Relaxed structures from a DFT study of these cases:
- an O vacancy with added 2 F near the interface of amorphous SiO2 on amorphous InGaZnO4
- an O vacancy near the interface of amorphous SiO2 on amorphous InGaZnO4

They can include metastable forms and reference structures, such as a clean host or a free molecule. Learned potentials proposed many of the starting structures, and made any amorphous part.

A periodic cell (F2Ga20In20O149Si35Zn20, charge +1, net moment 1 μB), relaxed in HSE06:
246
Lattice="11 0 0 0 11 0 0 0 26.3236" pbc="T T T"
Si 9.339 10.097 0.06
O 4.719 10.321 0.116
O 7.645 9.971 0.157
O 9.773 0.557 0.437
O 6.724 1.898 0.417
O 1.585 7.484 0.547
Zn 8.855 2.156 0.569
O 4.651 3.75 0.573
Zn 0.458 5.809 0.574
Ga 6.287 0.153 0.709
O 2.134 2.483 0.733
O 2.078 10.412 0.827
In 5.418 5.8 0.915
O 9.559 6.035 1.029
O 6.69 7.449 1.118
O 10.03 9.044 1.114
In 8.665 7.621 1.872
Ga 0.961 8.772 1.879
Zn 3.029 3.869 1.95
In 1.898 1.005 2.204
O 9.112 3.221 2.165
O 1.09 4.742 2.186
O 6.08 10.808 2.484
O 4.358 5.427 2.678
Zn 4.623 9.421 2.684
O 2.743 8.492 2.841
Ga 10.734 3.622 2.868
O 0.002 7.529 3.081
O 0.759 10.283 3.144
O 6.05 2.862 3.211
O 3.518 10.966 3.341
O 0.507 2.046 3.385
Zn 7.904 2.483 3.422
O 3.184 2.56 3.437
Zn 3.703 7.019 3.733
O 8.203 8.576 3.655
Ga 5.592 4.535 3.794
Zn 0.844 5.942 3.85
O 7.056 5.64 3.925
Zn 7.433 10.323 3.851
In 5.053 1.229 3.992
O 8.586 0.858 4.242
O 5.173 8.255 4.241
Ga 2.262 9.858 4.157
O 10.396 4.554 4.499
In 10.664 0.636 4.682
Zn 6.871 7.43 4.829
In 9.991 8.191 4.774
O 2.443 6.169 4.925
Ga 2.579 2.228 5.147
O 6.188 10.939 5.274
O 1.775 0.591 5.426
In 8.456 4.976 5.355
O 4.804 4.619 5.456
O 7.325 3.215 5.641
O 2.687 9.036 5.713
O 10.626 9.845 5.732
O 4.281 1.909 5.906
O 8.627 6.989 5.851
Zn 5.068 9.344 5.945
O 0.211 7.034 6.116
In 7.917 1.278 6.341
O 10.096 1.907 6.313
O 1.904 3.572 6.273
Zn 10.896 3.689 6.323
Ga 3.183 5.01 6.262
Ga 1.917 7.549 6.495
Ga 5.685 3.559 6.739
O 6.259 7.99 6.929
O 9.447 4.808 7.298
In 2.068 10.512 7.252
O 3.014 6.401 7.436
O 8.256 10.535 7.38
Ga 10.03 6.656 7.514
Ga 4.572 1.014 7.611
Zn 10.109 9.851 7.605
O 4.301 10.198 7.562
O 6.176 1.89 7.658
O 6.587 4.929 7.745
Ga 7.568 8.901 7.82
O 4.022 3.92 7.868
O 1.607 8.645 8.169
O 2.83 1.281 8.268
Zn 10.386 1.681 8.303
O 9.235 8.16 8.303
O 0.387 0.038 8.419
Ga 2.41 3.066 8.393
Zn 5.733 6.68 8.357
O 8.511 2.234 8.553
Ga 8.008 4.051 8.583
O 0.581 3.283 8.707
O 0.367 6.184 8.8
In 2.316 6.985 9.375
Ga 6.872 1.514 9.516
O 4.382 7.689 9.467
O 6.899 9.227 9.527
O 5.129 0.728 9.735
Zn 4.85 4.135 9.74
Ga 10.825 4.681 9.683
In 4.813 9.652 9.698
Zn 0.971 9.647 9.938
O 6.634 3.348 10.003
O 8.976 4.883 9.955
O 3.133 3.079 10.209
O 6.372 6.288 10.39
O 3.582 5.601 10.517
In 3.123 1.121 10.747
O 2.889 10.101 10.669
O 10.278 10.32 10.692
In 8.471 9.379 10.822
O 7.76 0.858 11.054
O 1.449 8.021 11.092
Ga 7.987 5.943 11.152
O 0.63 5.013 11.3
Ga 4.823 6.82 11.255
O 9.957 2.634 11.441
Zn 2.491 4.333 11.518
Ga 10.537 0.893 11.649
O 9.054 7.357 11.612
O 1.304 1.363 11.847
In 7.928 2.904 11.76
O 4.791 8.549 12.055
In 0.241 6.906 12.344
O 5.779 2.643 12.493
O 7.611 4.812 12.554
Zn 10.902 3.809 12.721
In 2.751 8.963 12.691
O 7.546 9.427 12.689
O 3.708 0.987 12.831
O 4.571 5.854 13.043
Zn 7.931 0.311 13.149
O 9.962 0.06 13.253
Si 5.117 1.466 13.432
O 2.435 4.322 13.4
O 2.218 7 13.464
O 10.359 5.498 13.608
Zn 8.552 7.958 13.562
O 10.453 8.423 13.628
Ga 5.791 9.212 13.555
O 6.005 0.162 13.698
O 8.295 2.158 13.779
In 5.948 4.439 13.788
O 1.375 10.206 13.809
In 1.885 1.349 13.881
Si 3.118 5.704 13.89
F 0.233 2.576 14.141
Si 10.787 9.925 14.092
O 6.739 7.875 14.514
O 4.095 9.252 14.522
O 4.961 2.652 14.556
Si 9.882 5.483 15.146
Si 8.663 2.591 15.286
O 8.746 6.657 15.349
O 9.281 4.046 15.435
O 6.428 5.356 15.468
O 3.514 5.604 15.461
O 10.255 10.064 15.617
O 2.491 1.694 15.734
Si 7.108 6.763 15.657
F 7.254 2.777 15.951
O 9.544 1.533 16.115
O 0.123 5.713 16.12
Si 4.066 9.58 16.136
O 5.294 10.599 16.351
O 7.801 10.708 16.549
Si 9.388 0 16.614
O 2.722 10.284 16.684
O 4.399 3.59 17.005
Si 3.652 5.018 16.973
O 4.363 8.296 17.046
Si 2.489 0.859 17.092
O 6.79 7.291 17.143
Si 6.444 0.065 17.367
O 2.149 4.898 17.587
Si 0.636 5.465 17.622
O 6.186 1.607 17.716
O 1.119 1.013 17.919
O 4.557 5.957 17.939
Si 5.352 7.353 17.909
O 3.642 1.372 18.115
Si 4.849 2.445 18.054
O 9.887 10.751 18.119
O 0.586 6.932 18.297
O 10.646 4.486 18.453
O 6.465 10.288 18.771
Si 10.911 0.712 18.925
O 10.066 2.046 19.257
O 5.71 7.906 19.395
O 5.195 3.138 19.466
Si 10.351 3.547 19.741
O 2.564 7.972 19.675
Si 1.075 7.343 19.761
Si 5.829 9.437 19.964
O 0.43 0.037 20.286
O 4.301 9.838 20.331
O 0.099 8.439 20.428
O 3.072 4.189 20.524
O 9.106 4.081 20.649
O 0.647 3.48 20.697
Si 4.634 3.906 20.74
O 1.121 6.031 20.691
O 5.311 5.363 20.949
Si 3.276 8.742 20.91
Si 1.675 4.604 21.176
Si 0.584 9.758 21.244
O 6.654 9.668 21.321
O 2.12 9.529 21.716
O 4.002 7.62 21.834
O 4.881 3.016 22.063
Si 8.786 3.966 22.232
Si 4.998 6.392 22.152
O 7.484 3.056 22.497
O 6.428 6.991 22.556
O 10.726 9.947 22.575
O 6.021 0.834 22.81
O 1.834 4.706 22.772
O 8.885 8.073 22.825
Si 6.683 10.36 22.801
O 8.529 5.432 22.918
Si 6.068 2.428 22.98
O 10.108 3.421 22.99
O 8.256 10.621 23.111
Si 7.877 6.886 23.216
O 4.333 5.518 23.37
Si 9.404 9.527 23.358
Si 2.885 5.029 23.938
O 6.013 9.43 23.917
O 5.776 2.848 24.523
Si 10.537 3.451 24.553
O 0.699 2.362 24.822
O 2.948 3.663 24.817
O 2.36 6.315 24.786
O 7.67 6.921 24.837
O 9.732 9.49 24.933
O 2.936 0.894 25.136
O 2.838 9.07 25.096
O 10.868 4.936 25.166
O 9.108 3.188 25.313
Si 2.203 2.342 25.436
In 6.234 8.422 25.628
In 8.713 5.267 25.682
Si 2.774 7.564 25.73
Si 3.136 10.461 25.915
Si 5.946 3.204 26.086
O 4.334 7.276 26.188
O 6.866 4.551 26.299

A periodic cell (F2Ga20In20O149Si35Zn20), relaxed in HSE06:
246
Lattice="11 0 0 0 11 0 0 0 26.3236" pbc="T T T"
O 4.742 10.32 0.032
Si 9.307 10.079 0.082
O 7.617 9.963 0.181
O 9.751 0.551 0.393
O 6.714 1.893 0.414
O 1.553 7.497 0.528
Zn 8.84 2.15 0.586
O 4.639 3.744 0.55
Zn 0.43 5.811 0.578
Ga 6.267 0.155 0.715
O 2.142 2.494 0.717
O 2.114 10.442 0.809
In 5.388 5.79 0.898
O 9.526 6.049 0.991
O 6.643 7.446 1.113
O 9.999 9.048 1.151
In 8.617 7.609 1.861
Ga 0.933 8.74 1.904
Zn 2.992 3.875 1.961
In 1.898 1.008 2.194
O 9.06 3.231 2.168
O 1.053 4.739 2.176
O 6.044 10.788 2.477
O 4.318 5.413 2.657
Zn 4.608 9.4 2.725
O 2.721 8.48 2.838
Ga 10.695 3.617 2.856
O 10.98 7.498 3.078
O 0.746 10.269 3.116
O 5.997 2.846 3.183
O 0.446 2.018 3.313
O 3.503 10.953 3.342
O 3.125 2.546 3.429
Zn 7.861 2.513 3.459
O 8.169 8.578 3.627
Zn 3.667 7.002 3.737
Ga 5.561 4.523 3.774
Zn 7.415 10.325 3.849
O 7.026 5.624 3.887
Zn 0.809 5.918 3.882
In 5.033 1.213 4.005
O 8.557 0.864 4.236
Ga 2.234 9.863 4.158
O 5.142 8.223 4.26
O 10.37 4.538 4.49
In 10.639 0.638 4.655
Zn 6.846 7.417 4.817
In 9.953 8.179 4.756
O 2.421 6.147 4.925
Ga 2.554 2.217 5.157
In 8.428 4.979 5.349
O 6.166 10.909 5.261
O 1.74 0.576 5.399
O 4.776 4.605 5.436
O 7.315 3.207 5.578
O 2.639 9.026 5.704
O 10.563 9.848 5.691
O 8.578 6.987 5.794
O 4.249 1.893 5.889
Zn 5.064 9.331 5.965
O 0.185 7.023 6.092
In 7.94 1.294 6.35
O 10.107 1.894 6.299
O 1.879 3.573 6.263
Zn 10.874 3.684 6.339
Ga 3.167 5.004 6.274
Ga 1.886 7.544 6.506
Ga 5.671 3.571 6.725
O 6.246 7.994 6.959
O 9.443 4.826 7.274
In 2.033 10.505 7.254
O 2.987 6.4 7.439
O 8.214 10.552 7.424
Ga 10.041 6.647 7.521
O 4.258 10.188 7.544
Ga 4.529 1.007 7.619
O 6.148 1.89 7.585
Zn 10.076 9.846 7.568
O 6.597 4.955 7.674
O 4.01 3.926 7.856
Ga 7.552 8.897 7.863
O 2.771 1.291 8.201
O 9.235 8.155 8.238
O 1.57 8.634 8.156
Zn 10.368 1.681 8.335
O 0.336 0.017 8.408
Ga 2.395 3.065 8.398
Zn 5.739 6.681 8.391
O 8.495 2.275 8.453
Ga 7.985 4.083 8.579
O 0.563 3.288 8.714
O 0.371 6.173 8.794
Ga 6.82 1.545 9.405
In 2.304 7.004 9.392
O 4.37 7.685 9.48
O 5.071 0.748 9.641
O 6.885 9.202 9.568
Ga 10.799 4.688 9.691
In 4.784 9.657 9.692
Zn 4.831 4.149 9.763
O 6.62 3.363 9.921
O 8.958 4.9 9.941
Zn 0.933 9.657 9.959
O 3.136 3.073 10.193
O 6.344 6.242 10.406
O 3.545 5.603 10.537
O 2.847 10.124 10.611
O 7.72 0.816 10.841
In 3.122 1.128 10.825
In 8.4 9.775 10.841
O 10.358 10.428 10.821
O 1.419 8.019 11.092
Ga 7.965 5.916 11.21
O 0.571 5.013 11.326
Ga 4.812 6.807 11.288
O 9.932 2.574 11.434
Zn 2.395 4.327 11.466
In 7.889 2.799 11.729
O 9.041 7.322 11.664
Ga 10.715 0.945 11.877
O 1.418 1.622 12.014
O 4.772 8.562 12.056
O 5.923 2.505 12.445
In 0.166 6.944 12.356
O 7.579 4.716 12.547
Zn 10.716 3.821 12.707
In 2.734 8.978 12.71
O 7.556 9.533 12.72
O 3.779 0.867 12.803
O 4.58 5.795 13.043
O 9.995 0.052 13.368
Si 5.138 1.481 13.445
O 2.488 4.249 13.388
O 2.214 6.929 13.421
Zn 7.999 0.27 13.541
Zn 8.532 7.991 13.499
O 10.318 5.498 13.639
Ga 5.779 9.257 13.558
O 10.422 8.414 13.726
O 6.043 0.19 13.842
O 8.451 2.153 13.773
In 5.868 4.232 13.804
O 1.412 10.127 13.773
Si 3.139 5.681 13.878
In 2.32 2.123 13.984
F 0.273 2.72 14.162
Si 10.875 9.91 14.159
O 6.73 7.858 14.425
O 4.589 2.581 14.499
O 4.11 9.224 14.537
Si 9.837 5.504 15.173
Si 8.673 2.616 15.294
O 6.372 5.336 15.384
O 8.698 6.656 15.383
O 9.224 4.08 15.534
O 3.465 5.569 15.462
Si 7.051 6.74 15.578
O 10.356 10.104 15.701
F 7.158 2.741 15.752
O 2.116 1.825 15.934
O 0.098 5.738 16.128
Si 4.042 9.597 16.13
O 9.505 1.577 16.194
O 5.317 10.54 16.389
O 7.834 10.7 16.501
Si 9.423 0.019 16.644
O 2.717 10.362 16.62
O 4.395 3.611 17.041
Si 3.624 5.017 16.986
O 6.693 7.309 17.047
O 4.25 8.313 17.073
Si 2.425 0.882 17.158
Si 6.482 0.063 17.341
O 2.12 4.904 17.604
Si 0.615 5.49 17.622
O 6.22 1.617 17.656
O 4.514 5.976 17.944
Si 5.296 7.378 17.869
Si 4.873 2.433 18.03
O 3.677 1.357 18.09
O 1.188 0.873 18.192
O 9.842 10.776 18.175
O 0.587 6.963 18.292
O 10.613 4.53 18.468
O 6.543 10.325 18.77
Si 10.854 0.698 19.039
O 10.043 2.077 19.268
O 5.721 7.932 19.343
O 5.241 3.092 19.462
O 2.586 8.038 19.632
Si 10.325 3.579 19.742
Si 1.121 7.363 19.741
Si 5.875 9.452 19.928
O 4.355 9.876 20.309
O 0.204 0.043 20.465
O 3.067 4.062 20.509
O 0.139 8.418 20.464
O 1.239 6.034 20.638
O 0.617 3.507 20.698
Si 4.641 3.857 20.72
O 9.089 4.117 20.667
O 5.246 5.349 20.909
Si 3.306 8.794 20.87
Si 1.701 4.585 21.146
O 6.702 9.65 21.291
Si 0.58 9.734 21.309
O 2.157 9.604 21.666
O 4.005 7.647 21.792
O 4.91 2.995 22.058
Si 4.975 6.395 22.107
Si 8.788 3.959 22.248
O 7.503 3.027 22.498
O 6.428 6.955 22.484
O 1.84 4.715 22.742
O 10.818 9.788 22.712
O 6.069 0.806 22.805
O 8.874 8.025 22.83
Si 6.741 10.335 22.772
Si 6.088 2.4 22.978
O 10.113 3.416 22.993
O 8.505 5.402 22.979
O 8.323 10.589 23.067
Si 7.836 6.866 23.219
O 4.319 5.544 23.347
Si 9.417 9.457 23.391
Si 2.874 5.051 23.919
O 6.083 9.387 23.875
O 5.78 2.825 24.515
Si 10.537 3.446 24.559
O 0.707 2.363 24.813
O 2.943 3.686 24.799
O 2.336 6.338 24.756
O 7.595 6.909 24.831
O 9.667 9.41 24.976
O 2.951 0.915 25.105
O 2.822 9.083 25.075
O 10.863 4.934 25.161
O 9.111 3.178 25.32
Si 2.213 2.358 25.423
In 8.691 5.262 25.648
In 6.19 8.44 25.634
Si 2.745 7.579 25.714
Si 3.144 10.478 25.884
Si 5.939 3.196 26.078
O 4.301 7.278 26.177
O 6.854 4.545 26.284

A periodic cell (F2Ga20In20O149Si35Zn20), relaxed in HSE06:
246
Lattice="11 0 0 0 11 0 0 0 26.3236" pbc="T T T"
Si 9.318 10.069 0.092
O 7.63 9.951 0.202
O 9.768 0.541 0.392
O 6.732 1.879 0.399
O 4.669 3.734 0.546
O 1.568 7.481 0.514
Zn 8.854 2.142 0.569
Zn 0.441 5.798 0.576
Ga 6.275 0.145 0.72
O 2.176 2.494 0.722
O 2.157 10.444 0.812
In 5.4 5.772 0.894
O 9.534 6.043 0.966
O 6.65 7.43 1.1
O 10.016 9.039 1.158
In 8.621 7.597 1.839
Ga 0.934 8.714 1.909
Zn 2.983 3.873 1.979
In 1.898 1 2.193
O 9.049 3.222 2.157
O 1.04 4.726 2.184
O 6.018 10.777 2.478
O 4.301 5.402 2.65
Zn 4.591 9.39 2.749
O 2.716 8.465 2.846
Ga 10.68 3.603 2.856
O 10.974 7.48 3.081
O 0.74 10.254 3.11
O 5.97 2.823 3.187
O 0.43 2.001 3.305
O 3.098 2.538 3.446
Zn 7.838 2.506 3.435
O 3.486 10.941 3.368
O 8.157 8.574 3.597
Ga 5.531 4.501 3.775
Zn 3.651 6.985 3.752
Zn 7.403 10.317 3.834
O 6.998 5.6 3.865
Zn 0.79 5.899 3.894
In 5.011 1.201 4.03
O 8.536 0.862 4.22
Ga 2.213 9.851 4.169
O 5.126 8.213 4.29
O 10.346 4.518 4.493
In 10.614 0.626 4.645
In 9.927 8.164 4.75
Zn 6.837 7.409 4.772
O 2.401 6.128 4.934
Ga 2.512 2.2 5.169
In 8.398 4.968 5.34
O 6.171 10.901 5.268
O 1.694 0.558 5.415
O 4.742 4.58 5.436
O 7.287 3.201 5.582
O 2.595 9.011 5.712
O 10.489 9.846 5.691
O 8.532 6.978 5.76
O 4.197 1.861 5.898
Zn 5.077 9.324 6.007
O 0.152 7.009 6.091
In 7.904 1.272 6.333
O 10.078 1.872 6.303
O 1.839 3.558 6.284
Zn 10.831 3.67 6.345
Ga 3.139 4.988 6.289
Ga 1.854 7.531 6.518
Ga 5.648 3.573 6.734
O 6.233 8.021 7.037
O 9.412 4.834 7.274
In 1.991 10.485 7.275
O 2.953 6.385 7.453
Ga 10.019 6.645 7.529
O 8.172 10.578 7.493
Ga 4.468 1.002 7.636
O 6.103 1.875 7.557
Zn 10.03 9.833 7.571
O 4.214 10.18 7.557
O 6.566 4.964 7.669
O 3.974 3.909 7.859
Ga 7.525 8.918 7.961
O 2.704 1.284 8.214
O 9.207 8.143 8.236
O 1.527 8.621 8.155
Zn 10.32 1.66 8.333
O 8.46 2.297 8.443
Ga 2.339 3.062 8.403
Zn 5.714 6.685 8.418
O 0.28 10.987 8.46
Ga 7.958 4.099 8.568
O 0.503 3.276 8.746
O 0.345 6.174 8.807
Ga 6.769 1.545 9.341
In 2.281 7.027 9.406
O 4.343 7.688 9.5
O 5.011 0.758 9.628
Ga 10.768 4.703 9.708
O 6.873 9.219 9.672
In 4.76 9.66 9.738
Zn 4.765 4.157 9.777
O 6.556 3.364 9.892
O 8.922 4.874 9.962
Zn 0.856 9.711 10.02
O 3.075 3.091 10.197
O 6.314 6.225 10.427
O 3.495 5.615 10.572
O 2.812 10.136 10.651
O 7.657 0.851 10.777
In 3.053 1.148 10.839
In 8.33 9.875 10.997
O 10.314 10.471 10.976
O 1.367 8.056 11.084
Ga 7.937 5.908 11.235
Ga 4.79 6.793 11.325
O 0.494 5.004 11.363
Zn 2.32 4.33 11.492
In 7.753 2.785 11.671
O 8.991 7.323 11.702
O 9.757 2.548 11.768
Ga 10.67 0.968 12.049
O 1.356 1.677 12.003
O 4.766 8.576 12.044
In 0.131 7.003 12.346
O 5.857 2.47 12.431
O 7.582 4.674 12.559
In 2.703 9.018 12.717
O 3.7 0.911 12.828
Zn 10.601 3.903 12.831
O 7.574 9.623 12.903
O 4.621 5.772 13.065
O 2.492 4.274 13.412
O 2.249 6.95 13.385
Si 5.086 1.471 13.467
Zn 8.504 7.999 13.534
O 9.873 0.158 13.565
Ga 5.764 9.232 13.561
O 10.353 5.627 13.676
O 10.382 8.478 13.739
O 1.331 10.203 13.721
O 5.926 0.157 13.87
In 5.925 4.162 13.86
Si 3.168 5.703 13.877
Zn 7.904 0.362 14.049
In 2.298 2.166 14.009
F 0.282 2.712 14.162
Si 10.824 9.962 14.215
O 6.663 7.74 14.363
O 4.595 2.578 14.539
O 4.062 9.179 14.514
O 7.739 2.24 14.627
Si 9.861 5.576 15.203
O 9.383 4.082 15.394
O 8.677 6.676 15.423
O 6.446 5.234 15.454
O 3.475 5.621 15.472
Si 7.025 6.696 15.571
O 10.429 10.09 15.8
Si 8.645 2.753 15.857
O 2.092 1.842 15.961
Si 4.022 9.528 16.109
O 0.096 5.846 16.177
O 9.678 1.591 16.337
O 5.419 10.287 16.37
O 7.9 10.758 16.454
O 2.762 10.388 16.587
Si 9.505 0.033 16.725
O 4.335 3.627 17.017
Si 3.609 5.053 16.991
O 6.625 7.34 16.993
O 4.121 8.232 17.053
Si 2.413 0.879 17.162
F 7.925 3.247 17.174
Si 6.49 0.043 17.265
O 6.1 1.596 17.333
O 2.112 4.956 17.617
Si 0.609 5.537 17.658
Si 5.251 7.392 17.848
Si 4.851 2.428 17.948
O 4.53 5.961 17.976
O 3.654 1.363 18.105
O 1.179 0.788 18.196
O 9.82 10.734 18.274
O 0.576 6.991 18.363
O 10.619 4.53 18.464
O 6.562 10.466 18.768
Si 10.873 0.661 19.096
O 10.09 2.057 19.315
O 5.726 8.025 19.273
O 5.319 3.04 19.381
O 2.619 8.105 19.632
Si 10.354 3.576 19.744
Si 1.185 7.375 19.784
Si 5.907 9.525 19.896
O 4.394 9.93 20.326
O 0.258 0.018 20.518
O 3.128 3.965 20.461
Si 4.713 3.807 20.65
O 1.401 6.025 20.626
O 0.204 8.385 20.569
O 0.66 3.525 20.677
O 9.129 4.119 20.678
O 5.266 5.321 20.854
Si 3.365 8.822 20.879
Si 1.792 4.551 21.115
O 6.757 9.671 21.251
Si 0.647 9.721 21.379
O 4.08 7.643 21.749
O 2.229 9.604 21.722
O 5.004 2.966 21.996
Si 5.027 6.37 22.059
Si 8.844 3.949 22.26
O 6.494 6.914 22.41
O 7.572 3.002 22.518
O 1.925 4.668 22.712
O 6.121 0.788 22.822
O 8.923 8.008 22.828
O 10.884 9.78 22.781
Si 6.797 10.32 22.751
Si 6.145 2.385 22.968
O 10.177 3.411 22.991
O 8.555 5.386 23.007
O 8.378 10.573 23.045
Si 7.871 6.856 23.205
O 4.376 5.538 23.316
Si 9.458 9.438 23.404
O 6.147 9.343 23.834
Si 2.931 5.045 23.898
O 5.803 2.828 24.494
Si 10.583 3.442 24.561
O 2.376 6.34 24.714
O 0.752 2.361 24.82
O 2.987 3.694 24.803
O 7.595 6.902 24.809
O 9.661 9.382 24.993
O 2.991 0.919 25.106
O 2.837 9.08 25.07
O 10.902 4.931 25.158
O 9.152 3.171 25.311
Si 2.258 2.364 25.428
In 8.709 5.255 25.617
In 6.198 8.434 25.621
Si 2.761 7.57 25.699
Si 3.171 10.475 25.876
Si 5.964 3.188 26.062
O 4.314 7.268 26.171
O 6.881 4.534 26.273
O 4.777 10.302 26.317

A periodic cell (F2Ga20In20O149Si35Zn20, charge +2), relaxed in HSE06:
246
Lattice="11 0 0 0 11 0 0 0 26.3236" pbc="T T T"
O 6.883 4.546 0.027
Si 9.353 10.097 0.043
O 7.655 9.977 0.15
O 4.652 10.332 0.256
O 9.796 0.548 0.448
O 6.718 1.895 0.406
Zn 8.867 2.14 0.519
O 4.647 3.763 0.574
Zn 0.479 5.81 0.569
O 1.603 7.474 0.576
Ga 6.285 0.147 0.709
O 2.077 2.491 0.726
O 1.994 10.396 0.826
In 5.447 5.809 0.946
O 9.589 6.015 1.082
O 6.764 7.428 1.121
O 10.044 9.037 1.092
Zn 3.034 3.887 1.902
In 8.724 7.621 1.933
Ga 0.942 8.812 1.866
O 9.185 3.156 2.148
In 1.849 1.018 2.185
O 1.101 4.762 2.211
O 6.089 10.863 2.501
Zn 4.565 9.48 2.602
O 4.363 5.457 2.69
Ga 10.753 3.645 2.903
O 2.669 8.53 2.861
O 10.936 7.575 3.105
O 6.094 2.919 3.242
O 0.711 10.348 3.158
Zn 7.919 2.443 3.344
O 3.473 10.995 3.308
O 3.221 2.588 3.369
O 0.603 2.126 3.538
Zn 3.673 7.058 3.704
O 8.191 8.606 3.707
Ga 5.585 4.577 3.821
Zn 0.816 5.991 3.833
In 5.017 1.282 3.917
Zn 7.37 10.34 3.917
O 7.058 5.679 3.958
O 5.147 8.303 4.17
Ga 2.224 9.906 4.174
O 8.562 0.871 4.275
O 10.351 4.593 4.512
In 10.641 0.643 4.716
Zn 6.831 7.465 4.82
In 9.967 8.225 4.835
O 2.41 6.223 4.921
Ga 2.469 2.278 5.023
O 6.077 0.005 5.297
O 1.796 0.6 5.432
In 8.426 5.004 5.389
O 4.794 4.707 5.478
O 2.697 9.058 5.721
O 4.234 2.023 5.808
O 7.268 3.261 5.765
O 10.737 9.843 5.776
O 8.611 7.024 5.941
Zn 4.98 9.335 5.896
O 1.865 3.598 6.216
Ga 3.138 5.029 6.239
O 0.183 7.043 6.159
O 10.069 1.932 6.323
Zn 10.869 3.715 6.325
In 7.874 1.322 6.374
Ga 1.898 7.567 6.479
Ga 5.619 3.589 6.759
O 6.205 7.992 6.876
O 8.275 10.463 7.158
Ga 4.508 1 7.334
O 9.393 4.818 7.342
In 2.007 10.519 7.26
O 2.973 6.409 7.438
Ga 9.987 6.68 7.55
Zn 10.094 9.87 7.624
O 4.296 10.207 7.566
O 6.056 1.855 7.741
Ga 7.528 8.912 7.742
O 3.962 3.936 7.848
O 6.502 4.929 7.835
O 2.863 1.269 8.236
O 1.572 8.654 8.18
Zn 10.338 1.706 8.305
Zn 5.678 6.7 8.312
O 0.353 0.074 8.448
Ga 2.39 3.041 8.374
O 9.18 8.19 8.393
O 8.431 2.204 8.531
Ga 7.968 4.032 8.572
O 0.564 3.292 8.674
O 0.303 6.197 8.851
In 2.292 6.98 9.37
O 6.896 9.348 9.436
O 4.37 7.708 9.451
Ga 6.749 1.508 9.577
Zn 4.82 4.126 9.698
Ga 10.815 4.657 9.703
In 4.798 9.681 9.674
O 8.948 4.766 10.015
Zn 0.961 9.608 9.95
O 5.122 0.684 10.084
O 6.586 3.349 10.056
O 3.097 3.06 10.197
O 6.423 6.402 10.389
O 3.61 5.596 10.5
In 3.095 1.092 10.721
In 8.514 9.174 10.685
O 2.837 10.07 10.653
O 10.259 10.26 10.688
O 7.776 0.946 11.063
Ga 7.984 5.917 11.139
O 1.462 7.974 11.112
Ga 4.83 6.843 11.207
O 0.65 4.985 11.308
O 10.058 2.611 11.413
Zn 2.521 4.33 11.51
Ga 10.559 0.844 11.619
O 9.11 7.277 11.595
In 8.039 2.944 11.694
O 1.325 1.321 11.888
O 4.786 8.532 12.061
O 5.59 2.522 12.417
In 0.283 6.85 12.382
O 7.57 4.793 12.552
O 7.542 9.348 12.571
Zn 10.989 3.766 12.744
In 2.763 8.968 12.685
O 3.667 0.733 12.891
Zn 7.984 0.253 12.975
O 4.586 5.879 13.034
O 9.986 0.029 13.232
Si 5.101 1.204 13.319
O 2.436 4.34 13.395
O 2.232 7.007 13.503
Zn 8.583 7.948 13.514
Ga 5.836 9.111 13.543
O 10.342 5.447 13.622
O 10.457 8.382 13.625
O 6.101 0.077 13.735
O 8.306 2.13 13.668
O 1.371 10.15 13.847
In 1.841 1.267 13.924
O 5.157 2.786 13.873
In 6.061 4.743 13.925
Si 3.134 5.708 13.893
Si 10.777 9.886 14.091
F 0.236 2.553 14.2
O 6.847 7.821 14.52
O 4.169 9.211 14.544
Si 8.572 2.56 15.197
Si 9.9 5.417 15.177
O 9.166 4.023 15.412
O 3.622 5.589 15.437
O 8.855 6.656 15.468
O 10.212 10.049 15.594
O 2.631 1.702 15.682
F 7.081 2.739 15.702
O 6.523 5.426 15.686
Si 7.243 6.836 15.788
O 9.399 1.508 16.078
O 0.19 5.542 16.103
Si 4.107 9.587 16.148
O 5.307 10.64 16.371
Si 9.362 10.976 16.615
O 2.754 10.302 16.66
O 7.797 10.607 16.652
O 4.512 3.597 16.94
Si 3.751 5.024 16.967
Si 2.566 0.887 17.062
O 4.393 8.321 17.085
O 6.861 7.444 17.219
Si 6.448 0.067 17.422
O 2.252 4.886 17.575
Si 0.716 5.398 17.617
O 6.277 1.641 17.708
O 1.177 1.074 17.851
O 4.655 5.969 17.926
Si 4.927 2.473 18.036
Si 5.395 7.399 17.955
O 3.717 1.4 18.085
O 9.97 10.753 18.077
O 0.626 6.88 18.256
O 10.747 4.417 18.46
O 6.373 10.345 18.849
Si 0.001 0.704 18.882
O 10.134 2.004 19.269
O 5.217 3.19 19.443
O 5.701 7.93 19.455
Si 1.059 7.311 19.739
O 2.554 7.932 19.694
Si 10.414 3.502 19.757
Si 5.775 9.46 20.037
O 0.562 10.988 20.202
O 0.069 8.417 20.373
O 4.241 9.822 20.403
O 3.1 4.251 20.524
O 9.14 4.039 20.616
O 0.696 3.443 20.733
Si 4.656 3.933 20.738
O 1.075 6.005 20.681
O 5.36 5.372 20.981
Si 3.236 8.692 20.954
Si 1.691 4.61 21.189
Si 0.565 9.728 21.201
O 6.604 9.686 21.39
O 2.057 9.433 21.767
O 3.977 7.577 21.869
O 4.885 3.016 22.044
Si 8.79 3.967 22.195
Si 5.01 6.383 22.19
O 7.489 3.057 22.475
O 10.646 10.005 22.476
O 6.412 7.031 22.618
O 1.855 4.735 22.782
O 8.524 5.452 22.819
O 8.875 8.096 22.816
O 5.99 0.858 22.864
Si 6.64 10.381 22.867
Si 6.069 2.453 22.982
O 10.107 3.447 22.976
Si 7.895 6.884 23.197
O 8.212 10.633 23.172
Si 9.386 9.554 23.34
O 4.361 5.491 23.403
Si 2.906 5.013 23.959
O 5.96 9.477 24.004
O 5.791 2.909 24.519
Si 10.53 3.463 24.537
O 0.68 2.357 24.799
O 2.946 3.63 24.814
O 2.397 6.284 24.839
O 7.726 6.893 24.827
O 9.763 9.512 24.909
O 2.849 9.054 25.127
O 2.914 0.875 25.165
O 10.868 4.938 25.173
O 9.097 3.202 25.292
Si 2.176 2.327 25.429
In 6.307 8.375 25.631
In 8.728 5.267 25.735
Si 2.8 7.55 25.765
Si 3.103 10.446 25.951
Si 5.948 3.216 26.091
O 4.365 7.287 26.231
